Relaxed structures: amorphous SiO2/HfO2 with an oxide layer of 75% Ho and 25% Mo

Each slab has the added oxide between SiO2 below and HfO2 above. Learned potentials melted, quenched and relaxed it. DFT then relaxed only its middle, for up to 12 steps.

A slab (Hf24Ho6Mo2O111Si24), relaxed in r2SCAN:
167
Lattice="10.5 0 0 0 10.5 0 0 0 30" pbc="T T F"
O 1.223 1.496 5.492
O 0.797 4.043 5.484
O 8.543 4.627 5.46
O 10.306 6.548 5.482
O 5.775 4.204 5.721
O 3.434 2.932 5.776
O 0.224 9.252 5.82
Si 10.056 5 5.965
Si 1.808 2.898 6.1
Si 1.114 0.074 6.273
Si 7.151 4.893 6.284
O 6.842 6.506 6.316
O 2.092 7.518 6.313
O 2.669 10.062 6.326
Si 0.482 7.724 6.365
O 4.549 8.046 6.622
Si 4.738 3.371 6.678
Si 3.081 8.616 6.96
Si 5.918 7.465 7.253
O 5.706 2.26 7.449
O 0.391 0.531 7.641
O 10.038 4.964 7.596
O 1.788 3.089 7.738
O 7.397 4.171 7.731
O 6.677 8.809 7.735
O 8.363 1.619 7.826
O 4.088 4.281 7.875
O 0.072 7.45 7.94
Si 7.131 2.637 8.216
Si 9.507 0.617 8.448
O 5.611 6.534 8.546
O 2.691 8.867 8.526
Si 2.647 4.184 8.61
O 1.87 5.605 8.6
Si 0.286 5.98 8.621
O 8.942 9.605 8.553
Si 7.537 9.067 9.081
O 7.074 2.666 9.816
O 9.864 1.198 9.908
O 7.931 7.746 9.996
O 2.733 3.65 10.139
O 10.098 6.074 10.063
Si 2.693 9.245 10.062
O 6.764 10.127 10.129
O 4.001 10.211 10.323
O 1.312 9.962 10.475
O 7.787 5.126 10.685
Si 8.655 6.472 10.693
O 2.841 7.911 10.966
Si 0.364 0.639 11.07
Si 7.246 3.675 11.08
Si 5.407 10.262 11.073
O 1.346 1.825 11.507
Si 2.208 3.171 11.588
O 5.712 3.921 11.608
O 5.587 1.256 11.836
O 9.86 0.175 12.225
O 8.022 2.823 12.218
O 8.969 6.788 12.272
O 5.629 9.318 12.34
O 1.401 4.255 12.441
Ho 7.882 0.726 12.493
O 3.509 2.75 12.506
Si 5.097 2.722 12.466
Si 2.563 7.777 12.543
O 1.085 7.145 12.784
O 3.657 6.707 13.154
O 2.726 9.183 13.307
Si 10.095 7.111 13.359
O 9.702 8.626 13.905
O 5.697 2.823 13.98
Ho 4.541 9.718 14.136
Ho 1.198 4.461 14.457
O 7.093 10.482 14.489
O 10.145 6.09 14.647
Si 3.986 6.44 14.717
O 5.455 5.71 15.013
O 10.472 0.451 15.185
O 2.004 2.472 15.175
O 2.781 5.603 15.374
O 4.433 7.903 15.365
Hf 6.365 3.938 15.468
Mo 9.569 9.351 15.574
O 4.628 0.806 15.806
Si 0.674 1.754 15.921
O 8.244 7.92 15.904
O 10.122 2.976 15.97
Hf 6.649 0.548 16.279
O 7.423 2.394 16.314
O 7.871 5.015 16.454
Ho 6.278 7.332 16.48
O 0.237 8.494 16.484
Hf 3.341 2.016 16.771
O 4.865 3.599 16.752
Ho 9.576 6.415 16.797
O 8.516 10.263 16.83
O 1.52 1.219 17.192
O 5.934 9.364 17.309
Hf 8.726 3.252 17.718
O 10.292 4.55 17.982
O 2.967 3.392 18.412
O 6.02 6.316 18.39
O 3.821 1.002 18.509
O 9.626 1.535 18.451
O 6.818 3.677 18.643
Hf 4.944 4.494 18.611
O 0.588 6.814 18.582
O 6.768 0.947 18.703
O 3.28 5.845 18.772
O 8.637 7.556 18.771
Hf 1.509 4.803 18.972
Ho 8.504 9.977 19.007
Hf 5.14 10.054 19.095
O 3.711 8.765 19.539
O 6.69 8.943 19.963
O 8.707 3.292 20.084
Hf 6.904 7.03 20.095
Mo 10.148 7.266 20.085
Hf 3.177 2.031 20.19
Hf 6.848 2.318 20.221
O 10.232 8.992 20.218
Hf 10.257 2.007 20.307
O 4.9 3.32 20.251
O 1.333 3.396 20.327
Hf 3.334 7.098 20.313
O 1.561 0.887 20.726
O 1.431 6.188 20.721
O 4.993 0.797 20.765
O 8.534 0.799 20.787
O 5.081 6.198 20.758
O 8.657 6.188 20.781
O 3.284 2.034 22.399
O 6.79 2.034 22.399
O 10.278 2.038 22.404
O 3.294 7.289 22.405
O 6.788 7.287 22.408
O 10.288 7.29 22.413
O 3.288 4.761 22.59
O 6.788 4.759 22.599
O 10.285 4.763 22.602
O 3.284 10.009 22.598
O 6.788 10.006 22.601
O 10.283 10.009 22.605
Hf 1.534 0.626 22.888
Hf 5.037 0.623 22.882
Hf 8.534 0.626 22.889
Hf 1.539 5.88 22.889
Hf 5.038 5.878 22.887
Hf 8.536 5.879 22.895
Hf 3.286 3.291 23.981
Hf 6.785 3.287 23.985
Hf 10.284 3.291 23.989
Hf 3.287 8.54 23.991
Hf 6.786 8.539 23.995
Hf 10.285 8.542 23.998
O 1.534 1.999 24.355
O 5.037 1.995 24.351
O 8.532 1.996 24.362
O 1.539 4.439 24.411
O 5.033 4.437 24.412
O 8.534 4.438 24.419
O 1.544 7.248 24.363
O 5.037 7.245 24.364
O 8.535 7.247 24.37
O 1.535 9.691 24.419
O 5.035 9.688 24.415
O 8.534 9.69 24.423

A slab (Hf24Ho6Mo2O111Si24), relaxed in r2SCAN:
167
Lattice="10.5 0 0 0 10.5 0 0 0 30" pbc="T T F"
O 4.267 8.167 5.41
O 4.216 2.88 5.538
O 5.078 5.465 5.464
O 3.462 0.288 5.653
O 1.594 2.156 5.932
O 9.48 2.924 5.85
O 6.843 3.628 5.902
O 1.657 8.867 6.049
Si 5.203 6.975 6.089
Si 3.172 1.799 6.209
Si 5.261 3.991 6.163
O 6.788 7.422 6.192
Si 3.259 9.254 6.16
O 10.28 0.239 6.285
O 8.656 5.58 6.373
O 9.494 8.159 6.421
Si 0.085 1.847 6.481
Si 8.335 3.964 6.477
Si 0.212 9.227 6.772
Si 8.275 7.118 6.853
O 4.516 6.729 7.529
O 3.715 9.208 7.731
O 3.427 1.845 7.82
O 4.916 3.97 7.776
O 0.013 2.103 8.083
O 8.313 3.641 8.058
O 0.502 9.185 8.391
O 8.092 7.309 8.473
Si 3.869 7.798 8.528
Si 4.4 2.756 8.749
Si 9.313 2.744 8.951
O 2.362 7.375 8.956
O 5.733 1.923 9.144
Si 1.092 8.163 9.456
O 10.4 7.163 9.737
O 10.206 3.747 9.884
O 4.729 7.842 9.91
O 8.211 2.027 10.025
Si 8.803 7.095 9.952
O 3.681 3.238 10.097
Si 6.631 2.037 10.456
O 8.814 5.73 10.84
O 8.197 8.366 10.807
O 1.586 8.963 10.755
O 9.953 10.468 11.041
Si 10.081 4.672 11.23
O 5.995 3.304 11.342
O 6.278 0.752 11.396
Si 4.341 8.099 11.475
O 4.058 9.723 11.526
Si 4.325 3.268 11.602
O 1.054 5.35 11.645
Si 8.853 9.465 11.784
Si 0.697 9.712 11.834
O 3.162 7.061 11.903
Si 4.907 0.397 12.252
O 4.117 1.822 12.349
O 3.561 4.468 12.345
O 9.592 3.719 12.407
Si 2.429 5.703 12.506
O 5.565 7.943 12.558
O 10.107 8.723 12.66
O 1.623 0.025 12.817
O 8.093 10.292 12.902
Ho 8.649 2.163 13.379
O 5.273 10.292 13.735
Si 5.66 8.683 14.024
O 2.174 5.904 14.084
O 10.192 1.022 14.29
Si 1.193 0.373 14.378
O 7.063 8.438 14.818
Ho 9.025 9.623 14.85
O 2.341 1.317 14.882
O 8.253 3.84 14.889
O 7.655 1.078 15.092
O 4.555 8.068 15.05
O 0.859 9.424 15.106
O 4.482 3.737 15.538
Ho 2.456 4.331 15.753
Ho 2.51 7.972 15.807
O 0.253 4.083 15.897
Ho 3.919 1.099 16.264
Mo 9.095 4.174 16.389
O 6.166 5.426 16.638
O 5.838 10.259 16.612
Mo 7.145 0.902 16.795
Si 5.378 4.048 16.841
Ho 6.057 7.516 16.763
O 6.067 2.475 16.892
O 8.778 5.864 16.926
O 2.905 6.117 16.881
O 3.123 9.668 16.944
O 8.466 10.024 16.994
O 8.651 2.54 17.169
O 2.78 2.62 17.161
O 4.685 4.187 18.366
O 4.634 7.808 18.503
O 4.473 0.892 18.685
O 9.84 4.313 18.726
O 7.239 7.808 18.661
O 7.214 0.897 18.794
O 2.036 7.862 18.796
O 9.758 7.863 18.808
Hf 3.216 6.163 18.937
O 1.993 0.799 18.966
O 9.691 0.842 18.997
O 7.361 4.33 18.959
O 2.138 4.411 18.966
Hf 3.249 9.628 18.991
Hf 3.18 2.558 19.087
Hf 8.637 6.086 19.107
Hf 8.666 9.567 19.161
Hf 8.65 2.624 19.29
Hf 5.81 0.862 20.325
Hf 5.916 4.335 20.322
O 4.771 6.033 20.33
Hf 5.905 7.822 20.263
Hf 0.643 0.824 20.414
Hf 0.704 4.374 20.369
Hf 0.688 7.847 20.353
O 4.774 9.558 20.433
O 4.764 2.654 20.501
O 10.027 6.075 20.573
O 10.051 2.666 20.701
O 10.029 9.547 20.666
O 7.292 9.569 20.709
O 7.269 2.524 20.817
O 2.021 2.603 20.817
O 2.059 6.169 20.774
O 7.301 6.178 20.755
O 2.051 9.542 20.791
O 0.891 0.848 22.46
O 6.141 0.845 22.46
O 0.891 4.346 22.461
O 6.139 4.347 22.462
O 0.891 7.847 22.459
O 6.141 7.843 22.459
O 3.419 0.847 22.661
O 8.671 0.844 22.66
O 3.419 4.35 22.66
O 8.669 4.341 22.661
O 3.42 7.848 22.658
O 8.67 7.845 22.657
Hf 2.308 2.598 22.944
Hf 7.558 2.593 22.945
Hf 2.308 6.099 22.945
Hf 7.559 6.094 22.944
Hf 2.308 9.596 22.945
Hf 7.559 9.595 22.944
Hf 4.894 0.846 24.047
Hf 10.147 0.843 24.047
Hf 4.893 4.347 24.048
Hf 10.145 4.342 24.047
Hf 4.896 7.845 24.046
Hf 10.144 7.843 24.046
O 0.942 2.594 24.417
O 6.189 2.595 24.416
O 0.942 6.097 24.418
O 6.193 6.098 24.419
O 0.942 9.595 24.417
O 6.191 9.598 24.416
O 3.748 2.599 24.473
O 9.001 2.592 24.472
O 3.751 6.099 24.471
O 9.002 6.093 24.469
O 3.75 9.596 24.471
O 9.001 9.593 24.471

A slab (Hf24Ho6Mo2O111Si24), relaxed in r2SCAN:
167
Lattice="10.5 0 0 0 10.5 0 0 0 30" pbc="T T F"
O 6.141 0.869 5.392
O 4.824 8.987 5.513
O 6.362 3.542 5.619
O 5.346 5.989 5.57
O 8.602 1.873 5.679
O 3.577 0.885 6.012
Si 7.016 2.098 6.019
Si 4.957 0.007 6.12
O 10.083 3.88 6.142
O 0.947 1.643 6.153
O 1.465 5.712 6.246
O 9.335 6.486 6.203
Si 5.143 7.518 6.18
Si 9.977 2.309 6.488
Si 5.979 4.816 6.548
Si 10.425 5.354 6.698
O 6.708 7.78 6.66
Si 2.174 0.802 6.833
O 1.809 9.721 6.805
O 3.753 7.246 7.043
Si 7.979 6.825 7.078
O 7.331 5.355 7.267
Si 2.366 6.455 7.397
O 6.782 2.084 7.632
O 5.356 10.391 7.718
O 5.014 4.557 7.829
O 1.222 7.476 7.942
O 9.706 1.882 8.034
Si 1.21 9.049 8.152
O 10.347 5.186 8.314
O 2.41 1.189 8.429
O 8.545 7.534 8.398
O 10.334 9.829 8.427
Si 6.513 0.741 8.489
O 2.702 5.34 8.524
O 7.905 10.429 8.507
Si 9.359 0.531 8.868
Si 4.13 4.897 9.145
O 2.212 9.305 9.409
Si 2.496 0.339 9.836
Si 10.135 5.289 9.884
O 6.197 1.158 10.002
Si 8.364 7.5 9.971
O 4.106 3.578 10.13
O 4.538 6.119 10.178
O 8.71 5.961 10.342
O 9.335 0.921 10.44
O 0.815 6.197 10.54
O 6.914 8.024 10.463
O 10.161 3.835 10.575
O 3.87 0.373 10.651
O 9.47 8.454 10.669
O 1.369 0.799 10.877
Si 5.302 0.737 11.262
Si 10.45 0.862 11.603
Si 4.09 3.366 11.78
Si 4.344 6.238 11.812
Si 6.543 8.438 11.993
Si 1.154 6.302 12.118
O 5.929 9.969 12.072
O 5.16 2.071 12.25
Si 10.024 3.781 12.191
O 2.772 6.56 12.245
Si 9.584 8.591 12.287
O 2.684 3.01 12.354
O 4.713 4.758 12.39
O 5.358 7.386 12.411
O 10.465 2.196 12.55
O 10.148 10.088 12.571
O 8.57 4.016 12.739
O 0.616 4.894 12.788
O 0.217 7.508 12.771
O 8.003 8.405 12.791
Ho 1.664 2.539 14.27
O 3.359 1.183 14.526
Hf 5.288 1.597 14.686
Ho 8.228 3.392 14.736
O 7.329 1.452 14.879
O 10.232 3.31 15.159
O 5.689 5.246 15.209
O 2.394 4.195 15.382
O 7.077 7.847 15.586
O 9.378 9.672 15.584
O 5.294 10.342 15.593
O 1.207 0.769 15.706
O 8.232 5.2 15.977
O 5.066 2.77 16.224
Mo 6.792 6.264 16.249
Ho 7.279 10.134 16.333
Hf 3.877 4.897 16.428
Ho 0.342 5.124 16.393
Ho 3.321 10.436 16.4
O 1.702 8.918 16.544
Mo 0.231 10.086 16.612
O 9.889 6.951 17.035
O 2.267 6.113 17.051
O 4.978 6.619 17.054
O 10.206 0.854 17.8
O 7.032 1.06 18.002
O 3.741 1.107 18.108
O 7.175 6.43 18.132
O 4.007 4.018 18.204
O 10.335 4.021 18.154
O 7.012 3.672 18.325
Hf 1.906 7.675 18.33
O 7.178 8.942 18.281
O 3.731 8.99 18.295
O 0.103 9.061 18.377
Hf 5.361 2.34 18.457
Ho 8.82 2.441 18.525
Hf 9.047 7.514 18.713
Hf 5.272 7.592 18.875
O 0.54 6.664 19.377
O 3.39 6.731 19.363
Hf 7.137 4.898 19.915
Hf 7.141 10.277 19.895
Hf 3.513 10.4 19.881
O 1.794 0.932 19.981
O 5.413 0.927 20.01
O 8.859 0.89 20.044
Hf 0.058 4.848 19.962
Hf 3.722 4.889 20.007
Hf 0.17 10.342 20.012
O 8.768 6.06 20.055
O 5.552 6.097 20.165
O 1.91 8.922 20.311
O 5.339 3.55 20.355
O 8.873 3.586 20.395
O 1.903 4.048 20.374
O 5.442 8.914 20.403
O 8.884 8.857 20.378
O 0.133 4.799 22.062
O 3.627 4.802 22.06
O 7.135 4.799 22.059
O 0.132 10.048 22.057
O 7.135 10.049 22.054
O 3.627 10.051 22.057
O 7.137 7.523 22.246
O 0.136 2.272 22.251
O 3.635 2.276 22.251
O 7.136 2.274 22.252
O 0.138 7.521 22.253
O 3.635 7.525 22.252
Hf 1.885 3.393 22.544
Hf 5.386 3.391 22.543
Hf 8.887 3.39 22.544
Hf 1.885 8.642 22.543
Hf 5.387 8.641 22.538
Hf 8.888 8.64 22.539
Hf 0.135 0.804 23.641
Hf 3.635 0.807 23.641
Hf 7.136 0.803 23.64
Hf 0.136 6.055 23.646
Hf 3.635 6.058 23.643
Hf 7.137 6.057 23.639
O 1.884 4.766 24.016
O 5.385 4.766 24.011
O 8.886 4.763 24.014
O 1.883 10.015 24.012
O 5.385 10.015 24.006
O 8.885 10.012 24.009
O 1.887 1.957 24.07
O 5.385 1.955 24.069
O 8.886 1.954 24.071
O 1.888 7.208 24.073
O 5.388 7.207 24.066
O 8.885 7.206 24.068

A slab (Hf24Ho6Mo2O111Si24), relaxed in r2SCAN:
167
Lattice="10.5 0 0 0 10.5 0 0 0 30" pbc="T T F"
O 1.266 4.502 5.419
O 0.423 7.21 5.528
O 9.204 5.132 5.596
O 2.024 1.841 5.745
O 6.231 4.824 5.784
O 1.295 9.807 5.812
O 7.524 7.031 5.853
O 6.347 9.361 5.934
Si 0.225 5.643 5.984
O 9.134 9.117 5.967
O 3.734 3.728 6.128
Si 2.143 3.384 6.248
Si 7.704 5.474 6.191
Si 0.193 8.676 6.252
O 3.873 10.435 6.336
Si 7.675 8.526 6.414
Si 2.305 0.413 6.478
Si 4.957 4.532 6.812
Si 5.14 9.681 7.009
O 4.251 5.845 7.451
O 0.579 5.734 7.577
O 7.866 5.01 7.739
O 4.654 8.32 7.748
O 1.551 3.405 7.79
O 0.396 8.59 7.844
O 5.615 3.677 8.029
O 7.579 8.41 8.04
O 2.048 0.667 8.062
O 5.914 10.472 8.211
O 7.849 2.363 8.478
Si 4.088 7.032 8.538
Si 7.139 3.821 8.558
Si 1.022 4.642 8.702
O 2.556 7.418 8.889
Si 7.001 9.549 9.034
Si 1.189 8.236 9.192
O 10.425 1.361 9.476
O 8.15 0.1 9.599
Si 1.399 0.645 9.561
Si 8.79 1.597 9.629
O 10.181 4.578 9.602
O 2.173 4.871 9.843
O 4.894 6.675 9.857
O 0.146 7.203 10.039
O 1.317 9.583 10.032
O 6.922 4.21 10.102
O 6.467 8.818 10.337
O 2.408 1.224 10.713
Si 10.085 5.816 10.702
O 8.669 2.561 10.971
Si 7.936 4.003 11.329
O 8.66 5.491 11.369
Si 4.547 6.543 11.423
O 4.585 10.222 11.413
Si 2.098 5.208 11.458
O 4.587 2.344 11.563
O 2.95 6.559 11.675
Si 3.652 0.999 11.766
O 5.04 5.059 11.831
Si 5.786 9.171 11.75
O 0.597 5.458 11.921
Si 4.306 3.719 12.339
O 2.718 4 12.341
O 5.137 7.77 12.252
O 7.309 3.885 12.802
O 6.856 9.608 12.85
O 3.271 0.864 13.347
O 6.789 1.635 13.893
O 4.89 3.538 13.869
Si 6.535 3.178 14.017
O 6.191 6.356 14.256
Hf 7.301 10.389 14.601
O 2.68 5.899 14.808
O 9.419 10.177 14.805
Hf 3.716 0.061 15.151
O 8.817 5.608 15.229
O 2.847 8.817 15.326
O 5.542 10.109 15.443
O 6.796 3.845 15.457
Mo 7.41 6.58 15.452
O 10.413 2.292 15.586
O 0.544 7.53 15.646
O 7.798 8.349 15.626
Ho 4.703 5.096 15.67
Si 9.717 0.867 15.858
Mo 2.282 7.181 15.942
O 8.153 1.245 16.266
Ho 8.754 3.506 16.547
O 3.25 1.068 16.754
O 3.943 6.844 16.849
Ho 9.629 8.623 16.838
Ho 1.703 3.063 16.909
O 0.081 0.135 17.038
O 3.51 4.082 16.963
O 0.087 4.526 17.002
O 6.557 6.054 16.961
O 1.608 6.778 17.763
O 8.925 6.963 18.302
O 1.679 1.841 18.718
O 5.456 1.856 18.701
O 8.644 4.404 18.663
Hf 0.061 5.63 18.716
Ho 3.46 5.662 18.706
O 8.79 9.767 18.693
O 5.304 9.854 18.725
Hf 3.625 0.685 18.802
O 8.878 1.822 18.767
O 1.906 9.818 18.826
O 1.736 4.395 18.895
O 5.455 4.695 18.865
Hf 7.143 5.737 18.997
Hf 0.077 0.571 19.141
Hf 7.092 0.674 19.134
O 6.778 7.371 20.026
O 3.634 7.473 19.986
O 0.396 7.27 20.059
O 3.584 2.058 20.339
Hf 5.31 3.247 20.291
Ho 8.876 8.322 20.274
Hf 1.905 8.542 20.332
Hf 5.244 8.685 20.343
Hf 1.84 3.146 20.409
Hf 8.859 3.19 20.369
O 0.075 2.037 20.649
O 7.089 2.1 20.587
O 10.429 4.637 20.679
O 3.584 4.54 20.794
O 7.181 4.67 20.785
O 0.116 9.829 20.771
O 3.608 9.945 20.808
O 7.015 9.931 20.761
O 1.831 3.49 22.446
O 5.335 3.482 22.449
O 8.831 3.485 22.446
O 1.826 8.736 22.446
O 8.822 8.736 22.449
O 5.332 8.733 22.451
O 1.831 0.76 22.647
O 8.829 0.761 22.65
O 1.829 6.013 22.632
O 5.328 6.006 22.639
O 8.826 6.01 22.636
O 5.332 0.757 22.654
Hf 0.078 4.895 22.924
Hf 3.577 4.893 22.93
Hf 7.078 4.891 22.93
Hf 0.078 10.146 22.935
Hf 3.579 10.146 22.942
Hf 7.08 10.143 22.943
Hf 1.831 2.232 24.032
Hf 5.333 2.228 24.036
Hf 8.833 2.231 24.034
Hf 1.827 7.476 24.025
Hf 5.329 7.474 24.03
Hf 8.827 7.475 24.028
O 0.08 3.521 24.397
O 3.578 3.519 24.401
O 7.083 3.519 24.404
O 0.074 8.765 24.4
O 3.574 8.764 24.404
O 7.077 8.763 24.409
O 0.082 1.08 24.463
O 3.58 1.08 24.468
O 7.082 1.078 24.471
O 0.079 6.325 24.451
O 3.576 6.324 24.456
O 7.078 6.322 24.456

A slab (Hf24Ho6Mo2O111Si24), relaxed in r2SCAN:
167
Lattice="10.5 0 0 0 10.5 0 0 0 30" pbc="T T F"
O 4.432 2.27 5.399
O 1.666 3.479 5.516
O 6.175 0.134 5.684
O 9.395 3.806 5.743
O 7.003 2.709 5.816
Si 5.783 1.675 6.126
Si 3.135 2.977 6.132
O 8.606 9.774 6.067
O 6.801 7.912 6.34
O 7.207 5.324 6.359
O 0.163 8.031 6.39
Si 0.353 3.848 6.467
Si 7.929 3.869 6.469
Si 7.053 9.508 6.51
O 0.58 0.2 6.624
O 3.737 4.37 6.697
O 2.503 6.864 6.843
Si 10.016 9.482 6.807
O 2.725 1.775 7.137
O 0.433 5.36 7.084
Si 6.63 6.561 7.245
Si 0.928 6.899 7.296
Si 3.577 5.791 7.442
O 5.041 6.431 7.534
Si 1.262 1.297 7.627
O 0.365 2.667 7.614
O 5.627 1.62 7.76
O 8.175 3.65 8.056
O 6.676 9.743 8.083
O 9.646 9.429 8.375
O 7.392 6.573 8.69
Si 6.426 0.661 8.818
O 2.892 5.455 8.874
O 0.65 7.372 8.852
O 1.536 0.612 9.055
O 7.923 1.244 9.081
Si 8.252 2.791 9.427
Si 10.168 8.46 9.546
O 0.784 5.103 10.044
O 9.724 2.901 10.053
O 5.568 0.6 10.186
Si 7.959 6.499 10.215
Si 2.375 4.88 10.278
O 8.918 7.851 10.397
Si 1.509 0.068 10.554
O 2.48 3.262 10.609
O 7.258 3.203 10.664
O 8.896 5.276 10.698
O 0.262 9.471 10.701
O 2.893 9.791 10.723
Si 10.169 4.275 10.809
O 6.733 6.492 11.211
O 2.954 5.67 11.508
O 4.878 8.213 11.533
O 1.184 1.196 11.647
Si 5.678 0.899 11.777
Si 1.715 2.731 11.981
Si 3.72 9.234 12.005
O 7.343 0.957 12.051
Si 7.224 2.714 12.241
O 0.375 3.705 12.167
O 5.553 2.443 12.412
Si 6.087 7.447 12.361
O 4.571 0.05 12.547
Ho 8.884 9.672 12.49
O 7.231 8.509 12.786
O 2.725 8.532 13.02
O 2.619 2.734 13.265
O 8.043 3.352 13.395
Ho 3.285 6.386 13.397
O 5.404 6.567 13.505
O 0.077 8.939 13.64
O 8.513 0.216 14.376
Ho 4.319 2.734 14.533
O 1.614 6.944 14.79
O 5.69 0.643 14.91
Mo 1.255 8.725 14.949
O 3.53 4.821 15.033
O 6 3.949 15.269
O 1.276 0.159 15.357
O 3.228 9.153 15.398
Mo 7.269 0.412 15.594
Ho 8.31 4.162 15.697
O 5.707 7.695 15.892
O 10.115 5.205 15.953
O 3.003 2.133 16.263
Ho 1.61 5.095 16.263
Hf 5.204 5.435 16.259
Si 4.277 8.366 16.27
Si 1.543 1.369 16.36
O 7.495 1.992 16.41
O 0.258 2.355 16.424
O 0.241 8.397 16.371
O 3.482 6.962 16.675
O 7.386 9.558 16.748
O 7.153 5.782 16.832
Hf 6.845 7.693 17.702
O 4.646 9.076 17.744
O 4.719 4.111 17.801
O 1.649 1.02 18.038
O 8.687 3.577 18.002
O 1.717 3.654 18.165
O 1.655 6.251 18.231
O 5.25 1.356 18.264
O 8.697 7.255 18.328
Hf 3.481 2.55 18.427
O 5.227 6.61 18.41
Hf 0.122 7.653 18.42
O 1.806 8.843 18.382
O 8.761 1.031 18.481
Hf 7.097 2.272 18.518
Hf 10.376 2.466 18.506
Hf 3.357 7.593 18.725
O 6.851 9.131 19.384
Ho 8.602 5.235 19.62
O 6.741 3.783 19.725
O 10.273 9.188 19.706
Hf 5.131 10.31 19.671
Hf 1.645 4.918 19.837
Hf 5.221 5.088 19.797
Hf 1.693 10.308 19.771
O 10.422 3.875 19.942
Hf 8.541 10.15 19.873
O 3.476 3.819 20.019
O 3.373 1.144 20.07
O 3.562 9.114 20.113
O 6.904 1.064 20.248
O 0.125 1.183 20.22
O 0.058 6.465 20.174
O 3.372 6.332 20.27
O 6.842 6.334 20.314
O 1.679 5.224 21.893
O 5.178 5.227 21.891
O 8.688 5.225 21.892
O 1.68 10.474 21.892
O 5.182 10.478 21.892
O 8.688 10.474 21.892
O 1.68 2.502 22.088
O 5.177 2.505 22.085
O 8.677 2.503 22.09
O 1.676 7.752 22.091
O 5.176 7.754 22.088
O 8.674 7.752 22.09
Hf 3.428 1.391 22.375
Hf 6.926 1.393 22.376
Hf 10.428 1.389 22.375
Hf 3.425 6.642 22.377
Hf 6.925 6.641 22.378
Hf 10.426 6.639 22.378
Hf 1.679 3.976 23.477
Hf 5.177 3.977 23.475
Hf 8.681 3.976 23.476
Hf 1.677 9.227 23.477
Hf 5.177 9.227 23.477
Hf 8.678 9.226 23.477
O 3.427 0.022 23.848
O 6.929 0.021 23.846
O 10.429 0.019 23.85
O 3.427 5.272 23.85
O 6.928 5.27 23.847
O 3.429 2.83 23.901
O 6.925 2.831 23.901
O 10.429 2.83 23.899
O 10.43 5.271 23.852
O 3.428 8.082 23.902
O 6.923 8.08 23.904
O 10.425 8.079 23.902
